Relaxed structures from a DFT study of a Si dangling bond (backed by two Si and one Ge) near the interface of HfO2/SiO2 on Si0.75Ge0.25(001) strained to Si

They can include metastable forms and reference structures, such as a clean host or a free molecule. Learned potentials proposed many of the starting structures, and made any amorphous part.

A periodic cell (Ge44H7Hf66O260Si200, charge -1), relaxed in HSE06:
577
Lattice="10.8885 10.8885 0 -10.8885 10.8885 0 1.0626 -0.3853 38.1647" pbc="T T T"
O -2.568 8.127 0.143
O -8.043 13.643 0.093
O 2.846 13.643 0.094
O -2.568 19.014 0.143
Si -1.41 9.264 0.216
Si -6.843 14.741 0.239
Si 4.045 14.741 0.24
Si -1.41 20.152 0.216
Si 1.599 1.74 0.343
Si 2 7.059 0.303
Si -6.819 9.386 0.296
Si 4.07 9.386 0.296
Si 1.598 12.628 0.343
Si 2 17.948 0.303
Si -3.68 6.98 0.416
Si -3.68 17.868 0.415
Si -1.754 3.559 0.509
Si -3.395 12.682 0.511
Si 7.494 12.682 0.512
Si -1.754 14.448 0.508
Si 0.248 8.136 1.516
Si 0.248 19.025 1.516
Si 3.062 5.498 1.648
Ge -5.299 8.179 1.645
Ge 5.59 8.178 1.644
Ge -8.061 10.94 1.56
Si -2.381 10.929 1.65
Ge 2.827 10.94 1.56
Si -5.215 13.659 1.63
Si 5.673 13.659 1.631
Si 3.061 16.387 1.648
Ge -2.584 5.383 1.748
Si 8.508 10.929 1.65
Ge -2.584 16.271 1.748
Ge 0.065 2.751 1.775
Ge 0.065 13.64 1.775
Si -6.593 12.256 2.949
Si 4.294 12.256 2.95
Ge 1.551 4.209 3.009
Si -1.075 6.782 2.966
Si -9.372 9.521 2.984
Si 1.516 9.521 2.984
Ge -3.874 9.61 2.988
Ge 7.014 9.607 2.987
Ge 1.55 15.098 3.009
Si -1.075 17.67 2.966
Si -3.978 4.092 3.147
Si -6.557 6.799 3.115
Si 4.332 6.798 3.115
Si -3.977 14.98 3.147
Si -1.124 1.286 3.181
Si -1.125 12.175 3.181
Si -2.545 2.711 4.431
Si 0.194 5.503 4.447
Si -7.979 8.197 4.377
Ge -2.483 8.15 4.355
Si 2.909 8.196 4.376
Si -5.28 10.928 4.389
Si 5.607 10.925 4.387
Ge -7.957 13.618 4.365
Si -2.546 13.599 4.432
Ge 2.93 13.618 4.365
Si 0.194 16.392 4.448
Ge -2.482 19.037 4.355
Si -5.244 5.471 4.525
Si -10.633 10.84 4.481
Si 0.255 10.841 4.481
Si -5.243 16.359 4.525
Si -1.161 4.091 5.786
Si 4.256 4.101 5.79
Si -3.851 6.827 5.83
Si 7.039 6.825 5.831
Si 1.564 6.852 5.757
Si -6.608 9.545 5.776
Si -1.149 9.515 5.779
Si 4.279 9.543 5.776
Si -9.302 12.252 5.811
Si -3.915 12.256 5.759
Si 1.584 12.254 5.811
Si 6.972 12.253 5.754
Si -1.162 14.98 5.787
Si 4.254 14.991 5.79
Si 1.563 17.74 5.758
Si -1.147 20.401 5.779
Ge -2.537 10.887 7.141
Ge 8.352 10.887 7.136
Ge 5.61 13.603 7.148
Si 0.206 2.73 7.164
Si -2.486 5.468 7.179
Ge 2.9 5.476 7.164
Ge 0.18 8.146 7.177
Si -5.234 8.195 7.172
Si 5.654 8.19 7.172
Si -7.926 10.928 7.176
Si 2.959 10.927 7.173
Ge -5.279 13.604 7.154
Si 0.204 13.619 7.167
Si -2.485 16.355 7.183
Ge 2.901 16.368 7.165
Ge 0.183 19.036 7.18
Si -1.155 1.364 8.523
Ge -3.897 4.117 8.546
Si -6.574 6.818 8.545
Si 4.317 6.809 8.545
Si -1.158 12.256 8.528
Si 1.539 4.101 8.552
Si -1.17 6.798 8.601
Si -3.887 9.536 8.568
Si 7.005 9.533 8.562
Ge -9.32 9.566 8.555
Ge 1.561 9.568 8.552
Si -6.598 12.255 8.595
Si 4.288 12.257 8.587
Ge -3.895 15.004 8.554
Si 1.536 14.994 8.552
Si -1.167 17.684 8.602
Si 2.94 2.789 9.906
Si 0.203 5.445 9.949
Si -5.262 5.47 9.945
Si -2.535 8.18 9.945
Si 8.358 8.183 9.945
Si -5.203 10.912 9.948
Si 0.133 10.889 9.918
Si 5.688 10.915 9.934
Si 11.03 10.893 9.913
Ge 8.36 13.585 9.95
Si 2.943 13.683 9.901
Si 5.619 5.458 9.957
Ge -7.918 8.177 9.967
Ge 2.961 8.168 9.954
Ge -2.539 13.576 9.964
Si 0.207 16.338 9.958
Si 1.553 1.385 11.132
Si 1.545 12.285 11.124
Si -1.187 4.112 11.284
Si -3.921 6.838 11.282
Si 1.557 6.803 11.326
Si 6.979 6.826 11.278
Si -6.514 9.559 11.308
Si 4.372 9.555 11.283
Si -1.189 15 11.282
Si 1.563 17.697 11.334
Si 4.304 4.093 11.372
Si -1.211 9.546 11.359
Si 9.695 9.541 11.352
Si -3.896 12.223 11.418
Si 6.998 12.23 11.395
Si 4.299 15.008 11.355
Ge 0.172 2.656 12.538
Ge -7.921 11.009 12.524
Ge 2.951 10.992 12.497
Ge 0.168 13.546 12.544
Ge -2.562 5.484 12.675
Si 2.967 5.526 12.701
Si 0.194 8.174 12.673
Ge 5.683 8.186 12.746
Ge -2.565 16.361 12.688
Si 2.992 16.443 12.715
Si 0.218 19.083 12.689
Ge -5.19 8.204 12.772
Si -2.583 10.836 12.826
Si 8.338 10.866 12.796
Si -5.264 13.579 12.796
Si 5.657 13.626 12.753
Ge 1.57 4.058 13.887
Si -9.216 9.588 13.883
Si 1.634 9.59 13.86
Ge 1.567 14.972 13.871
Si -1.132 12.198 14.049
Si -1.166 6.857 14.07
Si -6.557 12.12 14.146
Si 4.281 12.223 14.059
Si 9.772 12.204 14.059
Si -3.918 14.979 14.143
Si 6.976 15.005 14.141
Si -1.149 17.74 14.061
Si 4.23 6.909 14.178
Si -6.664 6.958 14.201
Ge 7.034 9.52 14.34
Ge -3.946 9.579 14.408
Si 2.67 2.47 15.213
Si 0.014 5.209 15.205
Si 2.631 13.39 15.217
Si 0.018 16.099 15.213
Si 0.557 0.173 15.284
Si -2.19 2.974 15.295
Si 3.251 8.771 15.332
Si 0.54 11.067 15.282
Si -2.185 13.855 15.303
Si -5.052 5.778 15.431
Si 5.842 5.752 15.437
Si -7.554 8.865 15.375
Si 5.049 10.42 15.374
Si 8.25 7.824 15.619
Si -2.663 7.866 15.612
O 1.553 1.387 15.726
Si -5.777 10.521 15.748
O 1.558 12.266 15.721
O -1.087 4.103 15.774
O -1.082 14.989 15.773
O -3.819 6.745 15.882
O 7.063 6.742 15.878
H 0.769 5.817 16.321
H 0.772 16.701 16.33
O 3.059 3.294 16.564
O -2.711 13.093 16.65
O 8.15 13.102 16.638
O 3.057 14.178 16.571
O 0.305 10.25 16.691
O 0.299 21.142 16.697
O 2.477 8.655 16.809
H 5.286 10.845 16.784
O 2.465 19.539 16.806
O 5.128 5.399 16.862
O 5.141 16.268 16.855
O -1.991 8.071 17.114
O -1.998 18.953 17.12
Si 1.276 9.365 17.658
Si 1.281 20.253 17.654
Si 2.589 3.377 18.099
Si -3.024 13.605 18.145
Si 7.862 13.601 18.144
Si 2.589 14.271 18.11
O -4.409 14.435 18.062
O 6.464 14.411 18.093
O 1.071 3.986 18.226
O -0.845 5.917 18.169
O 1.07 14.872 18.232
O -0.845 16.806 18.17
Si 5.312 4.641 18.264
Si -1.1 7.505 18.344
Si 5.315 15.531 18.265
O 0.332 8.258 18.364
Si -1.095 18.394 18.352
O 0.328 19.15 18.366
O -1.665 3.474 18.628
O -1.662 14.366 18.637
O -8.23 12.8 18.746
O 2.668 12.799 18.747
O 3.825 4.212 18.774
Si -0.385 4.489 18.791
O -8.94 10.263 18.83
O 1.961 10.266 18.82
O 3.823 15.108 18.776
Si -0.385 15.38 18.798
O -3.406 12.395 19.121
O 7.496 12.366 19.099
O -4.951 5.57 19.444
O 5.933 5.566 19.447
Si -8.839 11.641 19.663
Si 2.054 11.642 19.666
O -1.864 7.748 19.788
O -1.868 18.635 19.791
O 0.546 1.258 20.044
O 0.55 12.144 20.042
O -4.223 10.078 20.135
O 6.659 10.072 20.129
O -0.179 4.707 20.371
Si -3.361 11.439 20.402
Si 7.528 11.431 20.399
O -0.174 15.603 20.375
O -1.772 11.136 20.623
O 9.113 11.128 20.632
Si -4.521 5.182 20.955
O -7.981 11.467 21.02
O 2.914 11.463 21.018
Si -4.521 16.07 20.957
Si -0.505 1.021 21.215
O -3.08 4.533 21.25
Si -0.504 11.911 21.213
O -3.079 15.422 21.252
Si -1.7 7.98 21.382
Hf -4.899 8.79 21.436
Hf 5.991 8.788 21.444
Si -1.697 18.868 21.384
O -5.624 15.047 21.596
O 5.263 15.047 21.591
O -4.533 6.651 21.664
O 6.36 6.652 21.664
O 3.235 5.762 21.832
O -0.55 8.942 21.795
O -3.831 12.104 21.79
O 7.048 12.104 21.78
O 3.237 16.65 21.832
O -0.545 19.829 21.792
Hf -1.186 4.456 21.975
Hf -1.186 15.346 21.977
O -0.864 2.404 22.061
O -6.74 8.229 22.059
O 4.148 8.228 22.051
O -0.861 13.294 22.06
O -1.58 6.566 22.229
O -3.054 8.543 22.192
O 7.839 8.545 22.196
O -1.579 17.455 22.232
O 2.836 3.152 22.331
O 1.551 7.71 22.311
O 2.837 14.038 22.328
O 1.551 18.596 22.315
Si 3.874 4.37 22.352
Si 3.874 15.258 22.351
O 0.159 0.276 22.496
Si 3.008 7.19 22.534
O 0.161 11.166 22.492
Si 3.009 18.077 22.536
O -5.471 10.247 22.729
O 5.416 10.248 22.73
Hf -7.77 11.925 22.921
Hf 3.12 11.924 22.923
O 0.376 4.801 23.308
Hf 0.693 9.237 23.293
O 0.377 15.69 23.309
Hf 0.694 20.125 23.293
O -8.297 9.961 23.445
O 2.592 9.96 23.444
Hf -3.325 6.624 23.477
Hf -3.324 17.512 23.479
Hf -4.32 11.732 23.672
Hf 6.568 11.734 23.67
O -6.013 12.815 23.726
O 4.876 12.816 23.726
O 1.576 1.821 23.883
O 1.578 12.709 23.884
O 3.83 4.599 24.008
O -4.431 4.999 23.988
O 3.83 15.484 24.007
O -4.43 15.889 23.989
Hf -0.46 1.542 24.106
O -2.047 4.859 24.107
Hf -0.46 12.432 24.105
O -2.046 15.748 24.108
O 3.338 7.208 24.206
O -5.017 7.596 24.215
O 5.871 7.598 24.212
O -2.491 12.867 24.163
O 8.395 12.866 24.16
O 3.338 18.093 24.209
Hf 1.833 3.829 24.333
Hf -6.447 9.186 24.278
Hf 4.44 9.189 24.28
Hf 1.833 14.718 24.334
O 0.563 7.827 24.821
O 0.563 18.716 24.823
Hf -0.476 6.031 24.882
O -2.175 7.432 24.938
O -0.255 10.612 24.893
O 10.633 10.611 24.895
Hf -0.475 16.919 24.884
O -2.175 18.321 24.94
O -4.677 10.15 25.049
O 6.213 10.151 25.047
Hf 5.031 5.911 25.152
O -7.184 11.215 25.235
O 3.705 11.215 25.233
Hf -3.399 14.49 25.174
Hf 7.49 14.491 25.174
Hf 5.031 16.799 25.151
O 0.106 3.06 25.419
O 0.106 13.948 25.419
O 1.363 5.482 25.613
O 1.364 16.369 25.614
O -4.327 12.561 25.68
O 6.562 12.561 25.679
Hf -6.364 13.069 25.859
Hf 4.525 13.07 25.86
O 2.703 3.005 26.051
O 2.704 13.893 26.052
O -5.314 14.89 26.097
O 5.575 14.889 26.096
Hf 2.146 7.312 26.168
O -7.189 8.769 26.182
O 3.699 8.769 26.183
Hf 2.148 18.201 26.168
O -4.201 6.262 26.493
O 6.687 6.264 26.493
O 3.742 6.02 26.669
O -2.286 9.761 26.677
O 8.603 9.76 26.678
O 3.743 16.907 26.67
O -1.112 5.992 26.762
O -1.111 16.881 26.763
Hf -2.596 7.572 26.936
Hf 8.293 7.572 26.938
Hf -0.367 10.422 26.946
Hf 10.522 10.422 26.947
Hf -4.068 10.639 26.906
Hf 6.821 10.64 26.905
O 1.452 0.767 27.02
O 1.274 9.116 27.032
O 1.451 11.656 27.019
O 1.275 20.004 27.034
O -2.912 3.746 27.07
Hf -7.873 10.464 27.069
Hf 3.015 10.464 27.07
O -2.912 14.636 27.071
O -0.965 1.449 27.204
O -0.965 12.338 27.204
Hf 0.93 2.705 27.315
Hf 0.93 13.594 27.316
O -6.203 11.786 27.509
O 4.684 11.786 27.508
O -4.392 8.821 27.72
O 6.496 8.823 27.72
Hf -4.386 4.911 28.057
Hf -4.386 15.8 28.057
O 1.932 6.894 28.225
O -0.921 7.926 28.177
O 1.933 17.783 28.227
O -0.921 18.815 28.179
O -3.635 12.022 28.337
O 7.253 12.022 28.337
O -0.51 3.907 28.358
O -0.51 14.795 28.359
O 2.233 3.778 28.479
Hf -2.023 13.38 28.538
Hf 8.866 13.38 28.538
O 2.233 14.667 28.48
O -5.989 14.568 28.637
O 4.9 14.567 28.636
Hf 3.371 5.462 28.652
O -2.87 6.165 28.705
Hf 3.371 16.351 28.652
O -2.87 17.054 28.705
Hf -0.938 5.851 28.901
Hf -0.938 16.74 28.902
O -5.679 6.393 29.006
O 5.208 6.394 29.005
O -8.122 9.708 29.035
O 2.766 9.708 29.034
O -0.274 10.32 29.027
O 10.615 10.32 29.028
Hf 0.824 8.502 29.134
Hf 0.825 19.391 29.135
Hf -5.301 12.763 29.358
Hf 5.587 12.763 29.359
O 0.914 1.861 29.521
Hf -5.126 8.33 29.549
Hf 5.761 8.331 29.548
O 0.914 12.749 29.521
O -3.598 14.345 29.568
O 7.291 14.344 29.569
O -5.49 10.48 29.81
O 5.397 10.48 29.81
O -7.165 12.39 30.057
O 3.723 12.39 30.057
O 0.168 6.928 30.269
O 0.168 17.816 30.27
Hf 2.35 2.963 30.36
O -1.629 12.748 30.426
O 9.259 12.748 30.426
Hf 2.35 13.852 30.361
O 2.885 5.098 30.535
O -3.515 8.211 30.533
O 7.372 8.212 30.533
O 2.886 15.986 30.536
Hf -7.285 10.36 30.683
Hf 3.602 10.36 30.683
Hf -0.003 11.364 30.74
Hf 10.886 11.364 30.741
O -1.351 4.634 30.916
O -1.351 15.523 30.915
O 0.895 9.347 31.042
O 0.895 20.236 31.043
O -6.478 8.476 31.057
O 4.409 8.477 31.056
O -5.039 13.373 31.404
O 5.849 13.373 31.404
Hf -2.966 14.117 31.557
Hf 7.923 14.117 31.557
O 1.941 0.833 31.76
O 1.06 3.674 31.824
O 1.941 11.722 31.76
O 1.06 14.563 31.824
Si -0.309 4.481 32.129
Si -3.178 8.399 32.099
Si 7.71 8.399 32.099
Si -0.31 15.37 32.129
O 3.507 3.378 32.219
O -3.819 4.912 32.244
O 3.507 14.266 32.22
O -3.819 15.8 32.243
Hf 0.268 7.853 32.302
Hf 0.268 18.742 32.302
O 2.395 7.203 32.419
O -1.72 7.836 32.354
O -1.013 10.976 32.436
O 9.876 10.976 32.436
O 2.395 18.091 32.419
O -1.721 18.724 32.353
O -3.424 9.942 32.484
O 7.465 9.942 32.485
Hf 2.513 5.176 32.617
Hf 2.512 16.065 32.617
Si -6.063 13.477 32.672
Si 4.825 13.477 32.673
O 0.35 5.799 32.772
O -3.077 12.584 32.792
O 7.812 12.584 32.792
O 0.349 16.688 32.772
O -4.382 7.58 32.913
O 6.506 7.58 32.913
O -7.678 9.83 32.86
O 3.21 9.83 32.861
O -6.643 11.997 33.035
O 4.246 11.997 33.036
O 4.731 5.943 33.102
Hf -6.835 7.942 33.122
Hf 4.053 7.942 33.123
Si -2.479 11.126 33.088
Si 8.409 11.126 33.089
Si -8.15 11.351 33.15
Si 2.739 11.352 33.15
O 4.731 16.832 33.102
O -1.116 3.572 33.239
O -1.116 14.46 33.238
Si -4.51 5.931 33.252
Si 6.379 5.93 33.251
O -5.464 14.187 34.011
O 5.424 14.187 34.012
O 0.292 8.703 34.094
O 0.292 19.591 34.094
O 1.916 0.773 34.464
O 1.916 11.661 34.465
O 2.442 5.191 34.577
O 2.442 16.08 34.577
O -3.702 5.834 34.663
O -2.626 10.943 34.71
O 8.263 10.944 34.71
O -3.702 16.722 34.663
Si -0.906 3.417 34.899
Si -0.906 14.305 34.898
O 3.418 7.598 34.976
O 3.418 18.487 34.976
O 0.62 2.869 35.239
O 0.62 13.757 35.239
O -1.263 4.892 35.437
O -1.627 7.447 35.406
O -2.094 13.371 35.427
O 8.795 13.371 35.427
O -1.263 15.78 35.436
O -1.627 18.335 35.406
O 3.484 2.516 35.49
Si -0.134 8.122 35.529
O 3.484 13.405 35.491
Si -5.781 13.663 35.54
Si 5.108 13.663 35.541
Si -0.134 19.01 35.529
Si 1.954 1.939 35.6
Si -2.404 6.045 35.628
Si 2.442 6.438 35.601
Si 1.953 12.828 35.6
Si -2.404 16.934 35.628
Si 2.442 17.326 35.601
Si -3.084 12.113 35.723
Si 7.804 12.113 35.724
O -4.694 12.439 35.662
O 6.194 12.439 35.662
O 0.936 6.965 35.875
O 0.936 17.854 35.876
O -0.075 9.187 36.782
O -5.449 14.649 36.795
O 5.439 14.649 36.795
O -0.075 20.076 36.782
O 1.868 1.239 37.053
O 2.842 5.867 37.07
O -3.023 5.978 37.123
O 1.868 12.128 37.054
O 2.842 16.755 37.07
O -3.023 16.866 37.123
O -2.778 11.654 37.229
O 8.11 11.655 37.23
H -5.109 9.576 37.252
H 5.779 9.576 37.252
H -0.206 14.497 37.35
H -0.207 3.608 37.351
O -6.869 7.905 37.984
O 4.02 7.905 37.984
